Relaxed structures from a DFT study of EtSH adsorbed on amorphous Si2N2O with 1.7 NH2, 3.4 OH and 3.4 NH per nm²

They can include metastable forms and reference structures, such as a clean host or a free molecule. Learned potentials proposed many of the starting structures, and made any amorphous part.

A slab (C2H30N38O18SSi35), relaxed in r2SCAN+rVV10 with the first 43 atoms held:
124
Lattice="10.922 0 0 0.0679 10.7905 0 0 0 33" pbc="T T F"
H 0.708 9.594 5
H 10.115 7.177 5.79
N 0.896 10.101 5.853
H 7.609 5.787 5.981
H 4.85 7.588 6.139
H 3.106 3.447 6.18
H 0.412 4.178 6.151
H 6.426 8.573 6.28
H 3.903 5.499 6.486
H 7.761 3.693 6.649
O 9.733 1.228 6.785
H 4.053 0.94 6.923
N 7.094 8.241 6.956
Si 10.594 10.637 6.956
N 2.712 3.195 7.079
Si 4.576 6.609 7.206
Si 7.427 6.565 7.23
Si 10.137 7.73 7.165
N 9.49 9.339 7.226
N 7.232 0.273 7.261
Si 1.631 9.395 7.302
H 3.095 9.39 7.338
N 7.762 3.068 7.436
Si 1.142 3.917 7.402
H 6.286 0.528 7.525
Si 8.35 1.5 7.583
N 0.922 7.84 7.628
Si 3.59 1.934 7.909
Si 7.85 9.495 7.861
N 6.018 6.035 8.082
N 8.939 6.819 8.06
N 0.775 10.541 8.269
N 3.588 7.161 8.469
O 0.424 2.97 8.571
N 1.164 5.246 8.554
Si 1.85 6.815 8.665
O 4.874 2.335 8.835
O 2.588 1.441 9.069
Si 8.107 3.356 9.133
N 8.503 1.684 9.304
N 9.365 4.446 9.44
Si 9.002 6.091 9.548
Si 0.161 4.258 9.594
Si 1.457 0.441 9.608
N 7.652 9.66 9.615
Si 6.162 5.466 9.729
N 6.686 3.828 9.954
Si 3.833 7.179 10.188
Si 7.765 0.539 10.258
Si 5.566 2.565 10.29
O 10.336 6.607 10.291
N 2.102 7.257 10.347
O 2.449 10.036 10.272
N 7.522 6.31 10.387
O 4.797 5.894 10.499
N 0.427 1.041 10.88
N 6.265 1.109 10.972
O 4.388 8.376 11.145
Si 1.803 8.781 11.066
N 0.132 9.108 11.07
O 4.595 3.363 11.296
N 0.421 4.019 11.32
Si 7.958 9.216 11.328
N 8.798 10.732 11.54
Si 10.422 7.641 11.551
Si 10.467 10.615 11.681
Si 0.828 2.415 11.865
Si 8.001 6.417 12.028
N 8.823 7.917 11.974
N 2.448 2.222 12.318
N 6.635 9.344 12.432
Si 5.922 0.191 12.464
Si 3.674 3.369 12.596
Si 10.746 5.07 12.705
N 0.361 6.74 12.701
N 2.304 8.68 12.719
Si 3.978 8.985 12.659
N 8.982 5.156 12.75
N 4.308 10.689 12.774
O 3.171 4.817 13.096
O 10.884 2.146 13.251
N 6.872 6.455 13.289
O 10.74 10.468 13.305
Si 3.235 1.136 13.433
O 6.602 1.029 13.703
Si 6.448 8.1 13.705
Si 1.37 7.672 13.775
N 4.358 2.43 13.886
O 6.726 3.758 13.878
N 4.77 8.202 13.947
Si 7.708 5.05 13.973
Si 0.323 0.885 14.233
N 0.605 4.568 14.151
Si 6.005 2.382 14.39
H 4.244 7.429 14.355
N 1.999 0.729 14.539
H 0.325 3.682 14.542
Si 2.245 5.005 14.458
H 10.802 9.107 14.528
N 2.351 6.674 14.774
O 0.492 8.461 14.906
O 7.322 8.541 15.016
H 2.277 0.215 15.373
H 3.314 3.363 15.459
H 7.688 7.812 15.529
H 9.522 0.873 15.643
N 8.262 5.228 15.57
O 10.479 0.971 15.656
O 2.824 4.159 15.718
H 9.21 5.558 15.699
H 4.707 9.563 15.738
H 2.203 6.899 15.751
N 6.319 2.257 16.063
H 8.058 4.484 16.223
H 6.22 1.344 16.487
H 5.913 2.948 16.678
H 2.376 8.816 16.809
S 4.301 10.259 16.827
H 4.386 7.247 16.854
C 3.216 8.951 17.495
C 3.949 7.651 17.77
H 3.264 6.901 18.175
H 2.808 9.375 18.414
H 4.757 7.804 18.486

A slab (C2H30N38O18SSi35), relaxed in r2SCAN+rVV10 with the first 43 atoms held:
124
Lattice="10.922 0 0 0.0679 10.7905 0 0 0 33" pbc="T T F"
H 0.708 9.594 5
H 10.115 7.177 5.79
N 0.896 10.101 5.853
H 7.609 5.787 5.981
H 4.85 7.588 6.139
H 3.106 3.447 6.18
H 0.412 4.178 6.151
H 6.426 8.573 6.28
H 3.903 5.499 6.486
H 7.761 3.693 6.649
O 9.733 1.228 6.785
H 4.053 0.94 6.923
N 7.094 8.241 6.956
Si 10.594 10.637 6.956
N 2.712 3.195 7.079
Si 4.576 6.609 7.206
Si 7.427 6.565 7.23
Si 10.137 7.73 7.165
N 9.49 9.339 7.226
N 7.232 0.273 7.261
Si 1.631 9.395 7.302
H 3.095 9.39 7.338
N 7.762 3.068 7.436
Si 1.142 3.917 7.402
H 6.286 0.528 7.525
Si 8.35 1.5 7.583
N 0.922 7.84 7.628
Si 3.59 1.934 7.909
Si 7.85 9.495 7.861
N 6.018 6.035 8.082
N 8.939 6.819 8.06
N 0.775 10.541 8.269
N 3.588 7.161 8.469
O 0.424 2.97 8.571
N 1.164 5.246 8.554
Si 1.85 6.815 8.665
O 4.874 2.335 8.835
O 2.588 1.441 9.069
Si 8.107 3.356 9.133
N 8.503 1.684 9.304
N 9.365 4.446 9.44
Si 9.002 6.091 9.548
Si 0.161 4.258 9.594
Si 1.459 0.439 9.608
N 7.651 9.658 9.614
Si 6.161 5.465 9.727
N 6.686 3.828 9.954
Si 3.833 7.176 10.19
Si 7.764 0.537 10.254
Si 5.567 2.564 10.291
O 10.336 6.607 10.291
N 2.103 7.256 10.348
O 2.451 10.034 10.271
N 7.521 6.311 10.381
O 4.794 5.889 10.497
N 0.433 1.041 10.885
N 6.264 1.106 10.967
Si 1.806 8.78 11.069
N 0.135 9.108 11.072
O 4.389 8.369 11.15
O 4.6 3.361 11.306
N 0.422 4.018 11.321
Si 7.954 9.214 11.329
Si 10.42 7.642 11.55
N 8.797 10.731 11.536
Si 10.464 10.614 11.678
Si 0.835 2.416 11.867
Si 7.994 6.415 12.022
N 8.822 7.915 11.972
N 2.452 2.229 12.333
N 6.635 9.34 12.436
Si 5.925 0.188 12.461
Si 3.682 3.374 12.608
Si 10.739 5.075 12.699
N 8.978 5.154 12.741
N 0.359 6.742 12.701
N 2.307 8.68 12.722
Si 3.984 8.978 12.667
N 4.31 10.688 12.763
O 3.166 4.818 13.108
O 10.905 2.147 13.264
N 6.863 6.451 13.277
O 10.724 10.47 13.306
Si 3.246 1.131 13.424
O 6.604 1.036 13.691
Si 6.443 8.093 13.719
Si 1.367 7.673 13.776
N 4.364 2.43 13.896
O 6.748 3.764 13.936
Si 7.72 5.069 13.982
N 4.773 8.222 13.965
Si 0.33 0.875 14.231
N 0.584 4.576 14.154
Si 6.016 2.379 14.405
H 4.268 7.465 14.423
N 2.014 0.674 14.524
H 0.326 3.67 14.512
Si 2.227 5.008 14.461
H 10.792 9.111 14.507
N 2.332 6.673 14.783
O 0.49 8.479 14.897
O 7.33 8.474 15.044
H 2.28 10.737 15.202
H 7.911 7.759 15.334
H 3.339 3.374 15.427
N 8.393 5.338 15.524
H 9.538 0.914 15.647
H 9.403 5.414 15.557
O 10.499 0.967 15.659
O 2.774 4.115 15.707
H 2.216 6.924 15.758
N 6.315 2.208 16.07
H 8.045 4.815 16.315
H 6.153 1.313 16.506
H 6.084 2.968 16.697
S 5.382 5.726 16.742
H 5.061 8.685 16.683
H 4.159 5.541 17.263
H 6.946 7.283 17.521
C 5.062 8.323 17.712
C 5.922 7.079 17.838
H 4.032 8.118 18.011
H 5.448 9.112 18.362
H 5.958 6.71 18.863

A slab (C2H30N38O18SSi35), relaxed in r2SCAN+rVV10 with the first 43 atoms held:
124
Lattice="10.922 0 0 0.0679 10.7905 0 0 0 33" pbc="T T F"
H 0.708 9.594 5
H 10.115 7.177 5.79
N 0.896 10.101 5.853
H 7.609 5.787 5.981
H 4.85 7.588 6.139
H 3.106 3.447 6.18
H 0.412 4.178 6.151
H 6.426 8.573 6.28
H 3.903 5.499 6.486
H 7.761 3.693 6.649
O 9.733 1.228 6.785
H 4.053 0.94 6.923
N 7.094 8.241 6.956
Si 10.594 10.637 6.956
N 2.712 3.195 7.079
Si 4.576 6.609 7.206
Si 7.427 6.565 7.23
Si 10.137 7.73 7.165
N 9.49 9.339 7.226
N 7.232 0.273 7.261
Si 1.631 9.395 7.302
H 3.095 9.39 7.338
N 7.762 3.068 7.436
Si 1.142 3.917 7.402
H 6.286 0.528 7.525
Si 8.35 1.5 7.583
N 0.922 7.84 7.628
Si 3.59 1.934 7.909
Si 7.85 9.495 7.861
N 6.018 6.035 8.082
N 8.939 6.819 8.06
N 0.775 10.541 8.269
N 3.588 7.161 8.469
O 0.424 2.97 8.571
N 1.164 5.246 8.554
Si 1.85 6.815 8.665
O 4.874 2.335 8.835
O 2.588 1.441 9.069
Si 8.107 3.356 9.133
N 8.503 1.684 9.304
N 9.365 4.446 9.44
Si 9.002 6.091 9.548
Si 0.161 4.258 9.594
Si 1.457 0.441 9.608
N 7.648 9.66 9.616
Si 6.161 5.466 9.728
N 6.686 3.828 9.955
Si 3.834 7.179 10.188
Si 7.762 0.54 10.258
Si 5.565 2.566 10.292
O 10.336 6.608 10.29
N 2.103 7.258 10.347
O 2.45 10.037 10.272
N 7.522 6.312 10.381
O 4.796 5.893 10.498
N 0.428 1.042 10.883
N 6.266 1.112 10.98
O 4.392 8.376 11.143
Si 1.804 8.783 11.067
N 0.133 9.11 11.071
O 4.588 3.363 11.293
N 0.421 4.019 11.321
Si 7.955 9.217 11.331
Si 10.422 7.643 11.55
N 8.796 10.734 11.538
Si 10.463 10.615 11.678
Si 0.828 2.416 11.866
Si 7.999 6.419 12.02
N 8.823 7.918 11.972
N 2.446 2.228 12.326
N 6.639 9.344 12.445
Si 5.927 0.193 12.476
Si 3.674 3.374 12.599
Si 10.745 5.074 12.703
N 8.982 5.159 12.741
N 0.362 6.743 12.701
N 2.308 8.682 12.719
Si 3.983 8.983 12.659
N 4.311 10.689 12.768
O 3.167 4.822 13.097
O 10.894 2.148 13.26
N 6.86 6.448 13.268
O 10.721 10.468 13.306
Si 3.239 1.134 13.421
O 6.598 1.03 13.721
Si 6.438 8.086 13.707
O 6.717 3.76 13.843
Si 1.372 7.673 13.774
N 4.355 2.429 13.885
Si 7.703 5.046 13.955
N 4.769 8.211 13.952
Si 0.321 0.879 14.23
N 0.598 4.574 14.153
Si 6.004 2.392 14.397
H 4.235 7.463 14.393
N 2.005 0.683 14.52
H 0.323 3.684 14.538
Si 2.241 5.009 14.46
H 10.79 9.103 14.513
N 2.346 6.676 14.779
O 0.496 8.476 14.898
O 7.327 8.451 15.042
H 2.274 10.762 15.213
H 3.336 3.371 15.43
H 7.778 7.687 15.425
N 8.278 5.255 15.54
H 9.257 5.489 15.646
H 9.542 0.887 15.674
O 10.501 0.966 15.662
O 2.818 4.144 15.708
H 2.208 6.916 15.754
H 4.58 10.287 15.828
N 6.306 2.319 16.063
H 7.997 4.592 16.248
H 6.322 1.423 16.547
H 5.924 3.031 16.669
H 2.53 9.106 16.716
H 6.617 9.4 16.801
H 3.979 8.099 16.893
C 4.385 10.215 16.901
H 3.855 0.36 17.225
C 3.501 9.024 17.219
S 6.006 10.15 17.741
H 3.318 8.952 18.291

A slab (C2H30N38O18SSi35), relaxed in r2SCAN+rVV10 with the first 43 atoms held:
124
Lattice="10.922 0 0 0.0679 10.7905 0 0 0 33" pbc="T T F"
H 0.708 9.594 5
H 10.115 7.177 5.79
N 0.896 10.101 5.853
H 7.609 5.787 5.981
H 4.85 7.588 6.139
H 3.106 3.447 6.18
H 0.412 4.178 6.151
H 6.426 8.573 6.28
H 3.903 5.499 6.486
H 7.761 3.693 6.649
O 9.733 1.228 6.785
H 4.053 0.94 6.923
N 7.094 8.241 6.956
Si 10.594 10.637 6.956
N 2.712 3.195 7.079
Si 4.576 6.609 7.206
Si 7.427 6.565 7.23
Si 10.137 7.73 7.165
N 9.49 9.339 7.226
N 7.232 0.273 7.261
Si 1.631 9.395 7.302
H 3.095 9.39 7.338
N 7.762 3.068 7.436
Si 1.142 3.917 7.402
H 6.286 0.528 7.525
Si 8.35 1.5 7.583
N 0.922 7.84 7.628
Si 3.59 1.934 7.909
Si 7.85 9.495 7.861
N 6.018 6.035 8.082
N 8.939 6.819 8.06
N 0.775 10.541 8.269
N 3.588 7.161 8.469
O 0.424 2.97 8.571
N 1.164 5.246 8.554
Si 1.85 6.815 8.665
O 4.874 2.335 8.835
O 2.588 1.441 9.069
Si 8.107 3.356 9.133
N 8.503 1.684 9.304
N 9.365 4.446 9.44
Si 9.002 6.091 9.548
Si 0.161 4.258 9.594
Si 1.453 0.443 9.61
N 7.652 9.661 9.618
Si 6.16 5.466 9.726
N 6.688 3.83 9.953
Si 3.833 7.181 10.187
Si 7.768 0.54 10.262
Si 5.567 2.568 10.29
O 10.334 6.614 10.291
N 2.101 7.261 10.346
O 2.443 10.037 10.274
N 7.522 6.311 10.38
O 4.797 5.897 10.497
N 0.422 1.038 10.889
N 6.274 1.119 10.986
O 4.394 8.378 11.137
Si 1.8 8.783 11.071
N 0.13 9.112 11.101
O 4.592 3.384 11.278
N 0.417 4.021 11.321
Si 7.958 9.213 11.333
N 8.795 10.731 11.546
Si 10.419 7.639 11.559
Si 10.461 10.62 11.706
Si 0.828 2.417 11.862
Si 7.995 6.409 12.019
N 8.818 7.91 11.979
N 2.453 2.234 12.289
N 6.642 9.339 12.446
Si 5.933 0.19 12.474
Si 3.669 3.387 12.576
Si 10.745 5.069 12.707
N 8.981 5.154 12.749
N 0.364 6.736 12.702
N 2.311 8.678 12.718
Si 3.985 8.984 12.652
N 4.317 10.688 12.741
O 3.156 4.828 13.09
O 10.911 2.16 13.264
N 6.845 6.429 13.258
O 10.704 10.496 13.342
Si 3.25 1.137 13.379
O 6.588 1.018 13.738
Si 6.43 8.073 13.697
N 4.359 2.437 13.846
Si 1.375 7.671 13.772
O 6.748 3.747 13.921
N 4.765 8.211 13.945
Si 7.708 5.055 13.968
N 0.596 4.576 14.162
Si 0.343 0.906 14.255
Si 5.985 2.382 14.402
H 4.227 7.474 14.397
H 10.841 9.155 14.448
N 2.036 0.682 14.479
Si 2.24 5.01 14.461
H 0.319 3.689 14.554
N 2.344 6.678 14.786
O 0.483 8.488 14.874
O 7.331 8.413 15.026
H 2.315 10.785 15.193
H 3.323 3.358 15.426
H 7.716 7.627 15.439
N 8.288 5.331 15.55
H 9.275 5.546 15.622
O 10.642 1.05 15.72
O 2.83 4.147 15.704
H 2.208 6.918 15.761
H 9.741 0.775 16.002
N 6.178 2.286 16.09
H 7.607 10.157 16.111
H 8.033 4.667 16.268
H 6.059 1.403 16.563
H 9.639 8.799 16.638
H 5.816 3.032 16.666
S 8.252 10.685 17.173
C 9.216 9.18 17.567
H 8.535 8.435 17.981
H 0.076 10.267 18.118
C 10.318 9.531 18.549
H 10.893 8.636 18.796
H 9.912 9.939 19.476
